Relaxed structures: Sr(111) on TaN-ended Ta2N(11−21) (ε-Fe2N structure)

The metal film is strained to fit the substrate, and the learned potential PET-MAD placed it. DFT then relaxed the substrate's upper half and the film's two nearest planes, with the rest of the film rigid.

The strained film alone (28 Sr atoms), relaxed in r2SCAN+rVV10:
28
Lattice="7.2167 0 0 -2.8489 14.1494 0 0 0 32.5389" pbc="T T F"
Sr 0.7 8.769 16.44
Sr 0.268 0.68 16.485
Sr 3.991 2.707 16.479
Sr 0.49 4.73 16.475
Sr 4.195 6.748 16.459
Sr 4.418 10.786 16.476
Sr 0.92 12.807 16.495
Sr -1.128 7.715 19.948
Sr 2.16 1.649 19.967
Sr 5.879 3.671 19.97
Sr 2.379 5.692 19.969
Sr 2.579 9.734 19.959
Sr -0.917 11.759 19.978
Sr 2.805 13.778 19.976
Sr 4.437 1.918 23.52
Sr 0.937 3.939 23.52
Sr 4.654 5.96 23.52
Sr 1.154 7.982 23.52
Sr 4.871 10.003 23.52
Sr 1.371 12.024 23.52
Sr -2.129 14.046 23.52
Sr -0.374 1.918 27.022
Sr 3.343 3.939 27.022
Sr -0.157 5.96 27.022
Sr 3.56 7.982 27.022
Sr 0.06 10.003 27.022
Sr 3.777 12.024 27.022
Sr 0.277 14.046 27.022

The substrate's slab alone (24 N and 48 Ta atoms), relaxed in r2SCAN+rVV10:
72
Lattice="7.2167 0 0 -2.8489 14.1494 0 0 0 32.5389" pbc="T T F"
N 6.233 2.823 5.509
N 2.696 5.732 5.5
N 4.808 9.898 5.509
N 1.272 12.807 5.5
N 2.428 1.993 6.25
N -0.888 6.657 6.272
Ta 1.23 6.898 6.319
N 1.003 9.068 6.25
N -2.313 13.731 6.272
Ta -0.195 13.973 6.319
Ta 4.594 2.221 6.433
Ta -0.627 4.531 6.443
Ta 3.169 9.295 6.433
Ta -2.051 11.605 6.443
Ta 0.334 1.699 6.528
Ta -1.09 8.774 6.528
Ta 2.252 4.109 6.603
Ta 4.216 6.408 6.634
Ta 0.828 11.184 6.603
Ta 2.791 13.482 6.634
N 4.171 0.513 7.636
N 2.747 7.588 7.636
Ta 4.566 4.19 8.512
Ta 3.141 11.264 8.512
Ta 2.63 1.798 8.577
Ta -0.744 6.535 8.568
Ta 1.205 8.873 8.577
Ta -2.169 13.609 8.568
N 2.437 3.913 8.749
N 1.012 10.988 8.749
Ta 5.608 1.317 8.951
Ta 0.323 3.675 8.95
Ta 2.253 6.033 8.95
Ta 4.183 8.392 8.951
Ta -1.102 10.75 8.95
Ta 0.828 13.107 8.95
N 2.186 0.202 9.929
N 6.064 4.921 9.909
N 0.762 7.277 9.929
N 4.639 11.996 9.909
Ta 0.672 1.397 10.906
Ta 2.636 3.751 10.882
Ta 4.545 6.093 10.89
Ta -0.752 8.472 10.906
Ta 1.211 10.826 10.882
Ta 3.121 13.168 10.89
N 5.786 1.165 11.14
N 4.362 8.239 11.14
Ta 5.628 3.311 11.245
Ta 4.204 10.386 11.245
Ta 3.678 0.937 11.301
Ta 0.317 5.659 11.281
Ta 2.253 8.011 11.301
Ta -1.107 12.733 11.281
N 2.136 2.181 12.268
N 0.711 9.256 12.268
Ta 6.002 1.037 13.228
Ta 0.628 3.438 13.153
Ta 2.575 5.771 13.171
Ta 4.577 8.111 13.228
Ta -0.796 10.513 13.153
Ta 1.151 12.846 13.171
Ta 1.605 0.533 13.448
Ta 3.693 3.016 13.411
Ta 5.526 5.312 13.439
Ta 0.181 7.608 13.448
Ta 2.268 10.091 13.411
Ta 4.101 12.387 13.439
N 5.766 3.152 13.602
N 0.449 5.518 13.586
N 4.342 10.226 13.602
N -0.975 12.593 13.586

The strained film alone (28 Sr atoms), relaxed in r2SCAN+rVV10:
28
Lattice="7.2167 0 0 -2.8489 14.1494 0 0 0 32.5389" pbc="T T F"
Sr 6.153 1.277 15.614
Sr 2.653 3.299 15.614
Sr -0.846 5.32 15.614
Sr 2.87 7.341 15.614
Sr -0.629 9.363 15.614
Sr 3.087 11.384 15.614
Sr -0.413 13.405 15.614
Sr 1.258 1.432 19.086
Sr 4.975 3.454 19.086
Sr 1.475 5.474 19.086
Sr 5.192 7.496 19.086
Sr 1.692 9.518 19.086
Sr -1.807 11.539 19.086
Sr 1.909 13.56 19.086
Sr 3.643 1.46 22.603
Sr 0.143 3.482 22.603
Sr 3.86 5.503 22.603
Sr 0.36 7.524 22.603
Sr 4.077 9.546 22.603
Sr 0.577 11.567 22.603
Sr 4.294 13.588 22.603
Sr 6.049 1.46 26.105
Sr 2.549 3.482 26.105
Sr -0.951 5.503 26.105
Sr 2.766 7.524 26.105
Sr -0.734 9.546 26.105
Sr 2.983 11.567 26.105
Sr -0.517 13.588 26.105
